Relaxed structures from a DFT study of Mn on Cd's site at the I2 stacking fault on (0001) in CdSe (P63mc)

They can include metastable forms and reference structures, such as a clean host or a free molecule. Learned potentials proposed many of the starting structures, and made any amorphous part.

A guest at one site (Cd95MnSe96, net moment 5 μB), relaxed in r2SCAN:
192
Lattice="13.0197 -7.5169 0 0 15.0338 0 -2.1699 -1.2528 28.3137" pbc="T T T"
Se 0.008 0.004 2.642
Se 4.334 0.004 2.641
Se 2.171 3.751 2.641
Se 6.51 -3.758 2.656
Se 10.85 -3.758 2.655
Se 8.679 0.001 2.656
Se 6.511 3.759 2.655
Se 10.851 3.759 2.656
Se 0.001 7.516 2.656
Se 4.341 7.516 2.656
Se 8.682 7.518 2.656
Se 2.171 11.275 2.654
Cd 10.855 -6.265 3.53
Cd 4.339 -2.5 3.53
Cd 8.68 -2.505 3.536
Cd 2.171 1.253 3.543
Cd 6.506 1.252 3.53
Cd 10.85 1.253 3.536
Cd 0.005 5.008 3.53
Cd 4.337 5.008 3.53
Cd 8.681 5.012 3.536
Cd 2.171 8.77 3.536
Cd 6.511 8.77 3.536
Cd 0.002 12.533 3.529
Se 10.852 -6.265 6.192
Se 4.341 -2.504 6.192
Se 8.681 -2.505 6.196
Se 2.171 1.253 6.2
Se 6.509 1.252 6.192
Se 10.85 1.253 6.197
Se 0.002 5.011 6.192
Se 4.339 5.011 6.192
Se 8.68 5.011 6.196
Se 2.171 8.77 6.197
Se 6.51 8.77 6.197
Se 0.001 12.53 6.191
Cd 6.51 -3.758 7.075
Cd 10.852 -3.759 7.074
Cd 0 0 7.078
Cd 4.342 0 7.079
Cd 8.679 0.001 7.077
Cd 2.171 3.76 7.079
Cd 6.508 3.758 7.074
Cd 10.851 3.759 7.075
Cd 0.001 7.516 7.075
Cd 4.34 7.516 7.077
Cd 8.681 7.518 7.075
Cd 2.171 11.278 7.074
Se 6.511 -3.759 9.737
Se 10.85 -3.758 9.735
Se 0 0 9.738
Se 4.341 0 9.739
Se 8.68 0.001 9.738
Se 2.171 3.76 9.739
Se 6.509 3.758 9.736
Se 10.85 3.759 9.736
Se 0 7.518 9.737
Se 4.34 7.517 9.738
Se 8.68 7.517 9.736
Se 2.171 11.276 9.736
Cd 10.849 -6.263 10.615
Cd 4.341 -2.507 10.616
Cd 8.68 -2.505 10.616
Cd 2.171 1.253 10.615
Cd 6.511 1.254 10.619
Cd 10.85 1.253 10.617
Cd 0 5.013 10.615
Cd 4.341 5.011 10.619
Cd 8.679 5.011 10.613
Cd 2.17 8.77 10.616
Cd 6.51 8.77 10.617
Cd 0.001 12.528 10.615
Se 10.849 -6.263 13.274
Se 4.342 -2.506 13.275
Se 8.68 -2.506 13.277
Se 2.171 1.253 13.275
Se 6.51 1.254 13.279
Se 10.851 1.253 13.277
Se 0 5.013 13.275
Se 4.341 5.011 13.278
Se 8.679 5.011 13.274
Se 2.17 8.77 13.277
Se 6.51 8.771 13.277
Se 0.001 12.528 13.275
Cd 8.681 -5.011 14.16
Cd 2.171 -1.253 14.153
Cd 6.51 -1.252 14.158
Cd 10.849 -1.253 14.158
Cd 0 2.507 14.152
Cd 4.34 2.505 14.161
Cd 8.682 2.506 14.159
Cd 2.171 6.264 14.158
Cd 6.511 6.265 14.158
Cd 10.849 6.264 14.152
Cd 0.001 10.023 14.16
Cd 4.339 10.022 14.159
Se 8.682 -5.012 16.82
Se 2.171 -1.253 16.812
Se 6.508 -1.251 16.819
Se 10.849 -1.255 16.818
Se 0 2.507 16.812
Se 4.338 2.504 16.821
Se 8.683 2.507 16.819
Se 2.171 6.262 16.818
Se 6.512 6.266 16.818
Se 10.849 6.264 16.811
Se 0 10.025 16.821
Se 4.338 10.023 16.819
Cd 6.51 -3.758 17.698
Cd 10.853 -3.761 17.706
Cd 0 0.001 17.689
Cd 4.336 -0.002 17.706
Cd 8.68 0 17.701
Cd 2.167 3.756 17.706
Cd 6.51 3.759 17.698
Cd 10.851 3.763 17.706
Cd 0 7.517 17.697
Cd 4.34 7.517 17.701
Cd 8.684 7.515 17.705
Cd 2.17 11.279 17.706
Se 0 -0.001 20.347
Se 6.511 -3.759 20.358
Se 10.859 -3.763 20.367
Se 4.332 -0.006 20.367
Se 8.68 0 20.362
Se 2.161 3.754 20.368
Se 6.509 3.758 20.358
Se 10.85 3.769 20.368
Se 0 7.518 20.358
Se 4.34 7.517 20.362
Se 8.689 7.511 20.367
Se 2.171 11.286 20.368
Cd 8.682 -5.013 21.235
Cd 6.508 -1.254 21.24
Cd 10.851 -1.254 21.239
Cd 4.338 2.504 21.235
Cd 8.681 2.507 21.239
Cd 2.169 6.263 21.239
Cd 6.512 6.263 21.239
Cd 0 10.024 21.234
Cd 4.34 10.024 21.239
Cd 2.158 -1.245 21.265
Cd 0 2.491 21.263
Cd 10.862 6.271 21.265
Se 8.68 -5.011 23.894
Se 10.852 -1.268 23.899
Se 2.088 -1.206 23.93
Se 6.496 -1.247 23.9
Se 0 2.41 23.929
Se 4.341 2.506 23.894
Se 8.692 2.514 23.899
Se 2.168 6.249 23.899
Se 6.524 6.269 23.899
Se 10.932 6.311 23.93
Se 0 10.022 23.894
Se 4.328 10.032 23.899
Cd 6.508 -3.758 24.772
Cd 10.866 -3.781 24.77
Mn 0 0 24.776
Cd 4.313 -0.002 24.769
Cd 8.68 -0.001 24.77
Cd 2.154 3.735 24.769
Cd 6.512 3.759 24.773
Cd 10.862 3.783 24.77
Cd 0 7.514 24.772
Cd 4.34 7.517 24.77
Cd 8.707 7.515 24.769
Cd 2.158 11.3 24.77
Se 0 0 27.331
Se 6.511 -3.759 27.432
Se 10.853 -3.761 27.43
Se 4.337 -0.001 27.43
Se 8.681 0 27.43
Se 2.168 3.756 27.43
Se 6.51 3.758 27.432
Se 10.851 3.763 27.43
Se 0.001 7.517 27.432
Se 4.34 7.517 27.43
Se 8.685 7.515 27.43
Se 2.17 11.28 27.43
Cd 4.339 -5.01 28.309
Cd 8.682 -5.013 28.308
Cd 6.509 -1.252 28.309
Cd -2.15 -1.242 28.294
Cd 2.152 -1.242 28.293
Cd 0.001 2.484 28.293
Cd 4.339 2.505 28.308
Cd 8.682 2.507 28.309
Cd -2.169 6.262 28.309
Cd 2.17 6.262 28.309
Cd 6.512 6.265 28.309
Cd 0.001 10.024 28.307

A guest at one site (Cd95MnSe96, net moment 5 μB), relaxed in r2SCAN:
192
Lattice="13.0197 -7.5169 0 0 15.0338 0 -2.1699 -1.2528 28.3137" pbc="T T T"
Cd 6.51 -3.759 0
Cd 10.85 -3.759 0.001
Cd 4.339 0 0
Cd 8.681 0 -0.001
Cd 2.17 3.758 0
Cd 6.51 3.758 0
Cd 10.85 3.758 0.002
Cd 0 7.517 0
Cd 4.341 7.517 -0.001
Cd 8.679 7.517 0.002
Cd 2.17 11.275 0.001
Se 6.511 -3.76 2.661
Se 10.849 -3.759 2.662
Se 0.001 0 2.658
Se 4.34 -0.001 2.66
Se 8.68 0 2.66
Se 2.17 3.758 2.66
Se 6.51 3.758 2.66
Se 10.851 3.758 2.663
Se 0 7.517 2.661
Se 4.34 7.516 2.66
Se 8.68 7.517 2.663
Se 2.17 11.274 2.662
Cd 10.852 -6.265 3.543
Cd 4.34 -2.506 3.542
Cd 8.679 -2.505 3.543
Cd 2.17 1.252 3.541
Cd 6.51 1.252 3.541
Cd 10.849 1.252 3.544
Cd 0 5.011 3.542
Cd 4.34 5.011 3.541
Cd 8.68 5.011 3.542
Cd 2.171 8.768 3.543
Cd 6.509 8.769 3.544
Cd 0.001 12.53 3.543
Se 10.854 -6.266 6.205
Se 4.34 -2.505 6.203
Se 8.679 -2.502 6.204
Se 2.171 1.253 6.202
Se 6.509 1.253 6.202
Se 10.846 1.251 6.205
Se 0.001 5.01 6.202
Se 4.34 5.01 6.201
Se 8.679 5.01 6.203
Se 2.173 8.766 6.204
Se 6.507 8.767 6.205
Se 0.002 12.532 6.205
Cd 6.51 -3.76 7.081
Cd 10.849 -3.758 7.08
Cd 0.006 0.003 7.094
Cd 4.34 0.001 7.085
Cd 8.675 0.002 7.094
Cd 2.172 3.757 7.084
Cd 6.509 3.757 7.085
Cd 10.851 3.759 7.081
Cd 0 7.517 7.081
Cd 4.34 7.511 7.094
Cd 8.681 7.517 7.081
Cd 2.171 11.274 7.08
Se 6.51 -3.763 9.742
Se 10.847 -3.756 9.741
Se 4.34 0 9.746
Se 2.17 3.759 9.745
Se 6.511 3.758 9.746
Se 10.854 3.761 9.741
Se -0.004 7.519 9.741
Se 8.685 7.519 9.741
Se 2.171 11.27 9.741
Se 0.014 0.008 9.757
Se 8.666 0.008 9.757
Se 4.34 7.501 9.756
Cd 10.854 -6.262 10.62
Cd 4.34 -2.508 10.616
Cd 8.676 -2.504 10.62
Cd 2.183 1.261 10.646
Cd 6.497 1.26 10.646
Cd 10.846 1.255 10.62
Cd -0.001 5.012 10.616
Cd 4.341 4.996 10.646
Cd 8.683 5.012 10.616
Cd 2.17 8.765 10.62
Cd 6.51 8.765 10.62
Cd 0.005 12.53 10.62
Se 10.864 -6.257 13.279
Se 4.34 -2.505 13.274
Se 8.668 -2.497 13.279
Se 2.254 1.301 13.312
Se 6.427 1.301 13.312
Se 10.836 1.26 13.279
Se 4.34 4.916 13.312
Se 0 5.012 13.274
Se 8.68 5.011 13.274
Se 2.171 8.755 13.279
Se 6.508 8.755 13.279
Se 0.013 12.538 13.279
Cd 8.68 -5.011 14.15
Cd 6.494 6.242 14.15
Cd 0 10.023 14.15
Cd 10.848 -1.251 14.151
Cd 2.181 -1.227 14.15
Cd 6.499 -1.227 14.15
Cd 0.028 2.503 14.15
Mn 4.34 2.507 14.158
Cd 8.652 2.503 14.15
Cd 2.186 6.243 14.15
Cd 10.852 6.266 14.151
Cd 4.34 10.021 14.151
Se 4.34 2.506 16.711
Se 8.679 -5.011 16.809
Se 10.851 -1.254 16.81
Se 2.17 -1.249 16.81
Se 6.509 -1.249 16.81
Se 0.003 2.504 16.81
Se 8.675 2.504 16.81
Se 2.172 6.262 16.809
Se 6.506 6.262 16.809
Se 10.847 6.263 16.81
Se -0.001 10.022 16.809
Se 4.339 10.024 16.81
Cd 6.509 -3.756 17.691
Cd 10.851 -3.76 17.69
Cd -0.003 -0.001 17.693
Cd 4.339 0.021 17.672
Cd 8.681 -0.001 17.692
Cd 2.187 3.748 17.672
Cd 6.492 3.749 17.673
Cd 10.847 3.757 17.69
Cd 0.002 7.515 17.691
Cd 4.339 7.518 17.692
Cd 8.677 7.516 17.691
Cd 2.169 11.278 17.69
Se 4.34 0.007 20.335
Se 2.176 3.755 20.335
Se 6.503 3.755 20.335
Se 6.509 -3.757 20.351
Se 10.85 -3.759 20.351
Se -0.001 0 20.352
Se 8.681 0 20.352
Se 10.848 3.758 20.351
Se 0.001 7.516 20.351
Se 4.34 7.518 20.352
Se 8.678 7.516 20.351
Se 2.17 11.277 20.351
Cd 8.679 -5.011 21.231
Cd 10.851 -1.253 21.232
Cd 2.174 -1.249 21.225
Cd 6.506 -1.249 21.225
Cd 0.005 2.508 21.225
Cd 4.339 2.505 21.236
Cd 8.674 2.508 21.225
Cd 2.171 6.259 21.225
Cd 6.508 6.259 21.225
Cd 10.849 6.264 21.232
Cd 0 10.023 21.231
Cd 4.34 10.024 21.232
Se 8.68 -5.011 23.892
Se 2.172 -1.252 23.887
Se 6.508 -1.252 23.887
Se 10.849 -1.253 23.892
Se 0.001 2.507 23.887
Se 4.34 2.506 23.893
Se 8.678 2.507 23.887
Se 2.17 6.263 23.887
Se 6.51 6.262 23.887
Se 10.85 6.264 23.892
Se 0 10.023 23.892
Se 4.34 10.022 23.892
Cd 6.51 -3.757 24.771
Cd 10.851 -3.759 24.771
Cd 0.002 0.001 24.768
Cd 4.34 -0.001 24.773
Cd 8.678 0.001 24.769
Cd 2.169 3.759 24.773
Cd 6.511 3.759 24.774
Cd 10.848 3.757 24.771
Cd 0.001 7.516 24.771
Cd 4.34 7.515 24.769
Cd 8.678 7.516 24.771
Cd 2.17 11.277 24.771
Se 6.51 -3.759 27.432
Se 10.85 -3.759 27.432
Se 0 0 27.43
Se 4.34 0 27.433
Se 8.68 0 27.431
Se 2.17 3.758 27.433
Se 6.511 3.759 27.434
Se 10.849 3.757 27.432
Se 0 7.517 27.432
Se 4.34 7.517 27.431
Se 8.679 7.517 27.432
Se 2.17 11.275 27.432
Cd -2.17 -1.253 28.311

A guest at one site (Cd95MnSe96, net moment 5 μB), relaxed in r2SCAN:
192
Lattice="13.0197 -7.5169 0 0 15.0338 0 -2.1699 -1.2528 28.3137" pbc="T T T"
Cd 6.51 -3.758 0.004
Cd 10.851 -3.759 0.006
Cd -0.001 -0.001 -0.002
Cd 4.341 0 -0.001
Cd 8.68 0 0.004
Cd 2.17 3.759 -0.001
Cd 6.509 3.758 0.006
Cd 10.851 3.758 0.004
Cd 0 7.516 0.004
Cd 4.34 7.516 0.004
Cd 8.681 7.518 0.004
Cd 2.17 11.276 0.006
Se 6.508 -3.758 2.665
Se 10.852 -3.76 2.667
Se 0 -0.001 2.658
Se 4.342 -0.001 2.659
Se 8.679 0.002 2.665
Se 2.171 3.76 2.659
Se 6.509 3.757 2.668
Se 10.853 3.759 2.665
Se 0 7.514 2.665
Se 4.341 7.514 2.665
Se 8.683 7.519 2.665
Se 2.17 11.277 2.667
Cd 8.68 -2.506 3.541
Cd 2.171 1.253 3.533
Cd 10.851 1.253 3.545
Cd 8.681 5.011 3.541
Cd 2.171 8.769 3.541
Cd 6.511 8.77 3.544
Cd 10.854 -6.266 3.55
Cd 4.34 -2.502 3.55
Cd 6.507 1.251 3.551
Cd 0.004 5.009 3.55
Cd 4.337 5.009 3.55
Cd 0.001 12.532 3.55
Se 10.859 -6.269 6.212
Se 4.341 -2.496 6.212
Se 8.682 -2.507 6.202
Se 6.502 1.247 6.212
Se 2.17 1.253 6.191
Se 10.85 1.253 6.206
Se 0.01 5.006 6.212
Se 4.332 5.007 6.212
Se 8.679 5.01 6.202
Se 2.171 8.771 6.202
Se 6.511 8.769 6.206
Se 0 12.538 6.212
Cd 6.51 -3.757 7.083
Cd 10.852 -3.76 7.081
Cd 0.013 0.007 7.108
Cd 4.328 0.007 7.107
Cd 8.679 -0.001 7.083
Cd 2.171 3.744 7.108
Cd 6.509 3.758 7.081
Cd 10.851 3.76 7.083
Cd 0.002 7.516 7.083
Cd 4.339 7.516 7.083
Cd 8.682 7.516 7.083
Cd 2.171 11.277 7.08
Se 10.851 -3.759 9.74
Se 6.499 -3.749 9.743
Se 8.667 0.004 9.743
Se 6.51 3.758 9.74
Se 10.861 3.767 9.743
Se 0.003 7.503 9.743
Se 4.338 7.503 9.744
Se 8.694 7.522 9.744
Se 2.17 11.276 9.74
Se 0.082 0.047 9.774
Se 4.258 0.047 9.773
Se 2.171 3.664 9.774
Cd 10.876 -6.268 10.612
Cd 4.33 -2.481 10.611
Cd 8.68 -2.506 10.615
Cd 6.484 1.248 10.611
Mn 2.17 1.253 10.613
Cd 10.85 1.252 10.61
Cd 0.017 4.99 10.612
Cd 4.324 4.99 10.611
Cd 8.681 5.012 10.616
Cd 2.17 8.769 10.615
Cd 6.511 8.77 10.611
Cd 0.01 12.553 10.611
Se 2.171 1.253 13.168
Se 10.854 -6.266 13.271
Se 4.34 -2.501 13.271
Se 8.682 -2.507 13.274
Se 6.506 1.25 13.271
Se 10.85 1.253 13.27
Se 0.005 5.009 13.271
Se 4.337 5.009 13.271
Se 8.678 5.01 13.274
Se 2.17 8.772 13.274
Se 6.511 8.77 13.271
Se 0 12.533 13.271
Cd 8.683 -5.014 14.15
Cd 10.854 -1.254 14.149
Cd 2.17 -1.232 14.129
Cd 0.02 2.495 14.129
Cd 4.322 2.495 14.129
Cd 8.677 2.502 14.149
Cd 6.507 6.263 14.15
Cd -0.001 10.026 14.149
Cd 4.342 10.026 14.149
Cd 6.512 -1.254 14.152
Cd 2.171 6.266 14.153
Cd 10.848 6.263 14.153
Se 8.682 -5.013 16.809
Se 6.511 -1.254 16.811
Se 10.853 -1.254 16.809
Se 2.17 -1.244 16.791
Se 0.008 2.502 16.791
Se 4.333 2.501 16.791
Se 8.678 2.503 16.809
Se 2.17 6.265 16.811
Se 6.508 6.264 16.809
Se 10.849 6.263 16.812
Se -0.001 10.025 16.809
Se 4.341 10.025 16.809
Cd 6.513 -3.759 17.693
Cd 10.858 -3.763 17.683
Cd 0.001 0.001 17.689
Cd 4.339 0 17.688
Cd 8.682 -0.002 17.693
Cd 2.17 3.758 17.689
Cd 6.502 3.754 17.682
Cd 10.847 3.757 17.693
Cd 0.001 7.519 17.693
Cd 4.34 7.52 17.693
Cd 8.678 7.515 17.693
Cd 2.17 11.285 17.682
Se 10.852 -3.76 20.345
Se 0.001 0 20.349
Se 4.34 0 20.349
Se 2.17 3.758 20.349
Se 6.508 3.757 20.345
Se 2.17 11.278 20.345
Se 6.511 -3.759 20.353
Se 8.681 -0.001 20.353
Se 10.849 3.758 20.353
Se 0 7.518 20.353
Se 4.34 7.518 20.354
Se 8.679 7.516 20.354
Cd 8.682 -5.011 21.231
Cd 2.171 -1.252 21.232
Cd 6.51 -1.252 21.232
Cd 10.851 -1.255 21.232
Cd 0.001 2.506 21.232
Cd 4.34 2.505 21.232
Cd 8.677 2.506 21.232
Cd 2.17 6.264 21.232
Cd 6.509 6.261 21.232
Cd 10.851 6.264 21.231
Cd 0.002 10.024 21.231
Cd 4.338 10.025 21.232
Se 8.68 -5.011 23.892
Se 2.171 -1.253 23.893
Se 6.51 -1.253 23.893
Se 10.85 -1.253 23.893
Se 0 2.506 23.893
Se 4.341 2.506 23.893
Se 8.678 2.506 23.893
Se 2.17 6.264 23.893
Se 6.509 6.263 23.893
Se 10.85 6.264 23.892
Se 0.001 10.022 23.892
Se 4.34 10.023 23.893
Cd 6.51 -3.759 24.776
Cd 10.849 -3.758 24.774
Cd 0 0 24.773
Cd 4.34 0 24.774
Cd 8.68 0 24.775
Cd 2.171 3.759 24.774
Cd 6.51 3.758 24.778
Cd 10.85 3.758 24.772
Cd 0 7.517 24.776
Cd 4.34 7.517 24.775
Cd 8.679 7.517 24.772
Cd 2.17 11.275 24.774
Se 6.511 -3.759 27.437
Se 10.849 -3.758 27.435
Se 0 0 27.433
Se 4.341 0.001 27.435
Se 8.68 0 27.436
Se 2.172 3.759 27.434
Se 6.51 3.758 27.439
Se 10.85 3.757 27.433
Se 0 7.517 27.437
Se 4.34 7.517 27.436
Se 8.679 7.518 27.433
Se 2.17 11.274 27.435

A guest at one site (Cd95MnSe96, net moment 5 μB), relaxed in r2SCAN:
192
Lattice="13.0197 -7.5169 0 0 15.0338 0 -2.1699 -1.2528 28.3137" pbc="T T T"
Cd -0.001 -0.001 0
Cd 4.342 -0.001 0
Cd 8.679 0 -0.002
Cd 2.171 3.76 0
Cd 4.34 7.515 -0.002
Se 6.51 -3.758 2.657
Se 10.85 -3.759 2.656
Se 0 0 2.66
Se 4.341 0 2.66
Se 8.68 0 2.659
Se 2.171 3.759 2.66
Se 6.51 3.758 2.656
Se 10.851 3.758 2.657
Se 0.001 7.516 2.657
Se 4.341 7.516 2.659
Se 8.681 7.517 2.657
Se 2.17 11.275 2.656
Cd 10.85 -6.264 3.54
Cd 4.34 -2.506 3.539
Cd 8.68 -2.506 3.539
Cd 2.171 1.253 3.54
Cd 6.51 1.254 3.541
Cd 10.851 1.253 3.539
Cd 0 5.011 3.539
Cd 4.341 5.011 3.541
Cd 8.681 5.011 3.537
Cd 2.17 8.77 3.539
Cd 6.511 8.77 3.539
Cd 0.001 12.527 3.54
Se 10.85 -6.264 6.201
Se 4.339 -2.505 6.2
Se 8.68 -2.507 6.2
Se 2.171 1.253 6.201
Se 6.51 1.254 6.201
Se 10.852 1.253 6.2
Se 0 5.01 6.2
Se 4.341 5.01 6.201
Se 8.681 5.012 6.199
Se 2.169 8.77 6.2
Se 6.511 8.771 6.2
Se 0.001 12.528 6.201
Cd 6.509 -3.757 7.084
Cd 10.85 -3.758 7.083
Cd 0 0 7.081
Cd 4.34 0 7.083
Cd 8.681 0 7.077
Cd 2.17 3.758 7.083
Cd 6.513 3.76 7.084
Cd 10.85 3.759 7.082
Cd 0.001 7.515 7.084
Cd 4.34 7.517 7.077
Cd 8.68 7.516 7.082
Cd 2.171 11.275 7.083
Se 6.504 -3.755 9.745
Se 10.849 -3.759 9.744
Se 0 0 9.742
Se 4.34 0.001 9.744
Se 8.681 0 9.738
Se 2.171 3.758 9.744
Se 6.517 3.762 9.745
Se 10.851 3.758 9.744
Se 0.001 7.509 9.745
Se 4.34 7.517 9.738
Se 8.68 7.518 9.744
Se 2.17 11.275 9.744
Cd 10.851 -6.265 10.623
Cd 4.334 -2.502 10.631
Cd 8.678 -2.505 10.617
Cd 2.17 1.252 10.622
Cd 6.512 1.254 10.617
Cd 10.851 1.25 10.617
Cd 0 5.004 10.631
Cd 4.343 5.012 10.617
Cd 8.687 5.015 10.631
Cd 2.17 8.767 10.617
Cd 6.509 8.771 10.617
Cd 0 12.529 10.622
Se 10.85 -6.264 13.282
Se 4.327 -2.498 13.293
Se 8.676 -2.503 13.277
Se 10.851 1.247 13.276
Se 2.171 1.253 13.282
Se 6.515 1.256 13.276
Se 0.001 4.995 13.292
Se 4.345 5.014 13.276
Se 8.694 5.019 13.293
Se 2.17 8.764 13.277
Se 6.506 8.773 13.276
Se 0 12.528 13.282
Cd 8.678 -5.01 14.153
Cd 10.85 -1.258 14.158
Cd 2.158 -1.246 14.185
Cd 6.506 -1.25 14.158
Cd 0.001 2.491 14.185
Cd 4.343 2.507 14.152
Cd 8.685 2.508 14.158
Cd 2.171 6.259 14.158
Cd 6.515 6.267 14.158
Cd 10.863 6.272 14.186
Cd 0 10.019 14.153
Cd 4.336 10.025 14.158
Se 8.679 -5.011 16.811
Se 10.851 -1.269 16.817
Se 6.495 -1.246 16.818
Se 4.342 2.506 16.811
Se 8.693 2.514 16.817
Se 2.169 6.248 16.817
Se 6.524 6.271 16.817
Se 0 10.021 16.811
Se 4.327 10.031 16.817
Se 2.087 -1.205 16.85
Se 0 2.409 16.85
Se 10.933 6.312 16.851
Cd 6.507 -3.757 17.692
Cd 10.866 -3.782 17.691
Mn 0 0 17.701
Cd 4.312 -0.001 17.691
Cd 8.68 -0.001 17.691
Cd 2.155 3.735 17.691
Cd 6.513 3.76 17.692
Cd 10.863 3.783 17.691
Cd 0 7.513 17.692
Cd 4.34 7.517 17.691
Cd 8.708 7.515 17.691
Cd 2.157 11.301 17.692
Se 0 0 20.256
Se 6.511 -3.759 20.352
Se 10.853 -3.761 20.352
Se 4.337 -0.001 20.352
Se 8.68 0 20.352
Se 2.168 3.756 20.352
Se 6.51 3.758 20.352
Se 10.851 3.762 20.351
Se 0 7.517 20.352
Se 4.341 7.517 20.352
Se 8.684 7.516 20.351
Se 2.169 11.279 20.352
Cd 8.681 -5.012 21.229
Cd 6.509 -1.253 21.23
Cd 10.851 -1.255 21.23
Cd 2.152 -1.242 21.214
Cd 0.001 2.485 21.215
Cd 4.339 2.505 21.229
Cd 8.682 2.507 21.23
Cd 2.17 6.263 21.23
Cd 6.512 6.264 21.23
Cd 10.868 6.274 21.215
Cd 0 10.023 21.229
Cd 4.339 10.024 21.23
Se 8.68 -5.011 23.89
Se 6.509 -1.252 23.891
Se 10.85 -1.254 23.891
Se 2.164 -1.249 23.876
Se 0.001 2.498 23.877
Se 4.341 2.506 23.89
Se 8.681 2.506 23.891
Se 2.17 6.263 23.89
Se 6.511 6.264 23.891
Se 10.857 6.268 23.877
Se 0 10.022 23.889
Se 4.339 10.023 23.891
Cd 6.51 -3.758 24.771
Cd 10.854 -3.762 24.765
Cd 0.001 0 24.777
Cd 4.336 -0.002 24.765
Cd 8.68 0 24.771
Cd 2.167 3.755 24.765
Cd 6.51 3.758 24.771
Cd 10.851 3.763 24.764
Cd 0 7.516 24.771
Cd 4.34 7.517 24.771
Cd 8.685 7.515 24.764
Cd 2.169 11.28 24.765
Se 6.511 -3.759 27.431
Se 10.852 -3.76 27.427
Se 0 0 27.435
Se 4.339 -0.001 27.427
Se 8.68 0 27.431
Se 2.169 3.758 27.427
Se 6.51 3.758 27.431
Se 10.85 3.76 27.426
Se 0.001 7.517 27.432
Se 4.34 7.517 27.431
Se 8.682 7.516 27.426
Se 2.17 11.277 27.427
Cd 4.339 -5.011 28.31
Cd 8.682 -5.012 28.309
Cd 4.339 2.505 28.309
Cd 8.682 2.506 28.31
Cd -2.169 6.263 28.31
Cd 6.512 6.265 28.31
Cd 0 10.024 28.309
